Relaxed structures: Fm-3m NaF(100) on Pna21 MgSiN2(100)

6 cells of NaF(100) on 2 of MgSiN2(100), with [011] along [010]; the film is strained by +3.2% and +0.3% in the plane and −0.4% along its normal. The learned potential PET-MAD placed the film on the substrate, for up to three pairs of terminations. DFT then relaxed up to 6 Å on each side of the interface, with the rest of the substrate held and the rest of the film rigid, and the same atoms of each slab alone.

The interface (48 F, 28 Mg, 56 N, 48 Na and 28 Si atoms), relaxed in r2SCAN+rVV10:
208
Lattice="0 6.4453 0 -9.9478 0 0 0 0 50.4" pbc="T T F"
N -9.553 5.487 7.63
N -4.579 5.487 7.63
Mg -7.543 5.611 7.677
Mg -2.569 5.611 7.677
N -9.253 2.598 7.977
N -4.279 2.598 7.977
Si -7.636 2.469 8.192
Si -2.662 2.469 8.192
N -6.752 3.856 8.421
N -1.778 3.856 8.421
Mg -4.978 0.757 8.528
Mg -0.004 0.757 8.528
Si -4.991 4.114 8.483
Si -0.017 4.114 8.483
N -7.063 0.973 8.727
N -2.089 0.973 8.727
N -9.584 4.202 10.25
N -4.61 4.202 10.25
Mg -7.463 4.057 10.427
Mg -2.489 4.057 10.427
N -9.252 0.611 10.543
N -4.278 0.611 10.543
Si -7.539 0.785 10.457
Si -2.565 0.785 10.457
N -6.755 5.838 11.072
N -1.781 5.838 11.072
Mg -4.976 2.423 11.23
Mg -0.002 2.423 11.23
Si -5.024 5.625 11.166
Si -0.05 5.625 11.166
N -7.082 2.216 11.361
N -2.108 2.216 11.361
N -9.565 5.444 12.857
N -4.591 5.444 12.857
Mg -7.463 5.654 12.989
Mg -2.489 5.654 12.989
Si -7.525 2.414 13.06
Si -2.551 2.414 13.06
N -9.254 2.606 13.173
N -4.28 2.606 13.173
N -6.767 3.839 13.687
N -1.793 3.839 13.687
Si -5.038 4.031 13.8
Si -0.065 4.031 13.8
Mg -4.976 0.792 13.871
Mg -0.003 0.792 13.871
N -7.078 1.001 14.003
N -2.104 1.001 14.003
N -9.565 4.224 15.488
N -4.591 4.224 15.488
Mg -7.463 4.014 15.62
Mg -2.489 4.014 15.62
Si -7.525 0.809 15.691
Si -2.551 0.809 15.691
N -9.254 0.616 15.804
N -4.28 0.616 15.804
N -6.767 5.829 16.318
N -1.793 5.829 16.318
Si -5.038 5.637 16.431
Si -0.065 5.637 16.431
Mg -4.976 2.431 16.502
Mg -0.003 2.431 16.502
N -7.078 2.221 16.634
N -2.104 2.221 16.634
N -9.565 5.444 18.118
N -4.591 5.444 18.118
Mg -7.463 5.654 18.25
Mg -2.489 5.654 18.25
Si -7.525 2.414 18.321
Si -2.551 2.414 18.321
N -9.254 2.606 18.434
N -4.28 2.606 18.434
N -6.767 3.839 18.948
N -1.793 3.839 18.948
Mg -4.976 0.792 19.132
Mg -0.003 0.792 19.132
Si -5.038 4.031 19.061
Si -0.065 4.031 19.061
N -7.078 1.001 19.264
N -2.104 1.001 19.264
N -9.56 4.218 20.764
N -4.601 4.226 20.751
Si -2.536 0.815 20.946
Mg -7.463 4.031 20.892
Mg -2.492 4 20.862
Si -7.531 0.817 20.965
N -9.257 0.601 21.071
N -4.272 0.624 21.063
N -1.788 5.815 21.545
N -6.768 5.841 21.588
Mg -5.042 2.41 21.733
Si -0.067 5.633 21.69
Si -5.047 5.653 21.675
Mg -9.877 2.412 21.799
N -7.151 2.248 21.904
N -2.064 2.235 21.853
N -9.595 5.44 23.427
N -4.569 5.448 23.359
Mg -2.5 5.597 23.443
Si -2.554 2.341 23.536
N -4.277 2.622 23.639
Mg -7.434 5.693 23.586
Si -7.446 2.332 23.684
N -9.237 2.559 23.862
Si -5.073 4.017 24.127
N -6.736 3.837 24.231
N -1.832 3.782 24.238
Si -0.155 3.989 24.212
Mg -4.801 0.811 24.408
N -2.274 0.908 24.424
Mg -0.229 0.799 24.471
N -6.907 0.964 24.541
F -4.522 4.29 25.804
F -9.854 4.336 25.892
Na -2.513 2.442 26.295
Na -2.439 5.95 26.357
F -4.352 0.893 26.532
F -0.335 0.857 26.538
Na -6.043 2.499 26.503
Na -8.674 2.509 26.557
Na -6.045 5.856 26.665
Na -8.701 5.834 26.956
F -7.328 4.168 27.16
F -7.366 0.99 27.345
F -2.393 2.595 28.713
F -2.382 5.752 28.742
Na -4.108 0.951 28.9
Na -0.68 0.965 28.913
Na -4.066 4.173 29.086
Na -0.723 4.163 29.098
F -9.095 2.591 29.18
F -5.615 2.583 29.2
Na -7.336 4.133 29.244
F -9.088 5.754 29.192
F -5.638 5.76 29.168
Na -7.33 0.985 29.359
F -4 0.946 31.349
F -0.765 0.951 31.344
Na -2.386 2.543 31.361
Na -9.048 2.563 31.416
Na -5.658 2.562 31.425
F -3.983 4.174 31.377
F -0.782 4.171 31.379
Na -9.042 5.78 31.417
Na -5.667 5.78 31.41
Na -2.382 5.801 31.355
F -7.355 0.95 31.501
F -7.354 4.168 31.459
Na -7.355 0.949 33.682
Na -4.039 0.949 33.682
Na -0.723 0.949 33.682
F -9.013 2.56 33.682
F -5.697 2.56 33.682
F -2.381 2.56 33.682
Na -7.355 4.171 33.682
Na -4.039 4.171 33.682
Na -0.723 4.171 33.682
F -9.013 5.783 33.682
F -5.697 5.783 33.682
F -2.381 5.783 33.682
F -7.355 0.949 35.947
F -4.039 0.949 35.947
F -0.723 0.949 35.947
Na -9.013 2.56 35.947
Na -5.697 2.56 35.947
Na -2.381 2.56 35.947
F -7.355 4.171 35.947
F -4.039 4.171 35.947
F -0.723 4.171 35.947
Na -9.013 5.783 35.947
Na -5.697 5.783 35.947
Na -2.381 5.783 35.947
Na -7.355 0.949 38.211
Na -4.039 0.949 38.211
Na -0.723 0.949 38.211
F -9.013 2.56 38.211
F -5.697 2.56 38.211
F -2.381 2.56 38.211
Na -7.355 4.171 38.211
Na -4.039 4.171 38.211
Na -0.723 4.171 38.211
F -9.013 5.783 38.211
F -5.697 5.783 38.211
F -2.381 5.783 38.211
F -7.348 0.952 40.488
F -4.032 0.952 40.488
F -0.716 0.952 40.488
Na -9.007 2.563 40.492
Na -5.691 2.563 40.492
Na -2.375 2.563 40.492
F -7.348 4.175 40.488
F -4.032 4.175 40.488
F -0.716 4.175 40.488
Na -9.007 5.786 40.492
Na -5.691 5.786 40.492
Na -2.375 5.786 40.492
Na -7.354 0.946 42.755
Na -4.038 0.946 42.755
Na -0.722 0.946 42.755
F -9.01 2.558 42.787
F -5.694 2.558 42.787
F -2.378 2.558 42.787
Na -7.354 4.169 42.755
Na -4.038 4.169 42.755
Na -0.722 4.169 42.755
F -9.01 5.781 42.787
F -5.694 5.781 42.787
F -2.378 5.781 42.787

The strained slab of Fm-3m NaF(100) alone (48 F and 48 Na atoms), relaxed in r2SCAN+rVV10:
96
Lattice="0 6.4453 0 -9.9478 0 0 0 0 30.24" pbc="T T F"
F -7.344 0.943 7.155
F -4.029 0.943 7.157
F -0.712 0.943 7.156
Na -9.004 2.554 7.171
Na -5.688 2.553 7.173
Na -2.37 2.554 7.172
F -7.344 4.165 7.157
F -4.028 4.166 7.156
F -0.711 4.166 7.156
Na -9 5.778 7.171
Na -5.688 5.776 7.171
Na -2.37 5.776 7.174
Na -7.346 0.944 9.443
Na -4.029 0.943 9.44
Na -0.715 0.943 9.441
F -9.003 2.555 9.444
F -5.687 2.555 9.445
F -2.37 2.555 9.443
Na -7.346 4.166 9.443
Na -4.03 4.167 9.44
Na -0.713 4.166 9.44
F -9.002 5.779 9.445
F -5.687 5.778 9.444
F -2.371 5.778 9.444
F -7.345 0.945 11.722
F -4.029 0.945 11.721
F -0.713 0.945 11.721
Na -9.003 2.556 11.721
Na -5.688 2.556 11.722
Na -2.372 2.557 11.721
F -7.345 4.168 11.721
F -4.029 4.168 11.721
F -0.713 4.168 11.721
Na -9.004 5.779 11.721
Na -5.688 5.779 11.722
Na -2.372 5.779 11.722
Na -7.345 0.947 13.998
Na -4.029 0.947 13.998
Na -0.713 0.947 13.998
F -9.002 2.558 13.998
F -5.686 2.558 13.998
F -2.371 2.558 13.998
Na -7.345 4.169 13.998
Na -4.029 4.169 13.998
Na -0.713 4.169 13.998
F -9.002 5.78 13.998
F -5.686 5.78 13.998
F -2.371 5.78 13.998
F -7.345 0.947 16.263
F -4.029 0.947 16.263
F -0.713 0.947 16.263
Na -9.002 2.558 16.263
Na -5.686 2.558 16.263
Na -2.371 2.558 16.263
F -7.345 4.169 16.263
F -4.029 4.169 16.263
F -0.713 4.169 16.263
Na -9.002 5.78 16.263
Na -5.686 5.78 16.263
Na -2.371 5.78 16.263
Na -7.345 0.947 18.527
Na -4.029 0.947 18.527
Na -0.713 0.947 18.527
F -9.002 2.558 18.527
F -5.686 2.558 18.527
F -2.371 2.558 18.527
Na -7.345 4.169 18.527
Na -4.029 4.169 18.527
Na -0.713 4.169 18.527
F -9.002 5.78 18.527
F -5.686 5.78 18.527
F -2.371 5.78 18.527
F -7.338 0.95 20.804
F -4.022 0.95 20.804
F -0.706 0.95 20.804
Na -8.997 2.561 20.808
Na -5.681 2.561 20.808
Na -2.365 2.561 20.808
F -7.338 4.173 20.804
F -4.022 4.173 20.804
F -0.706 4.173 20.804
Na -8.997 5.784 20.808
Na -5.681 5.784 20.808
Na -2.365 5.784 20.808
Na -7.344 0.944 23.071
Na -4.028 0.944 23.071
Na -0.712 0.944 23.071
F -9 2.556 23.104
F -5.684 2.556 23.104
F -2.368 2.556 23.104
Na -7.344 4.167 23.071
Na -4.028 4.167 23.071
Na -0.712 4.167 23.071
F -9 5.779 23.104
F -5.684 5.779 23.104
F -2.368 5.779 23.104
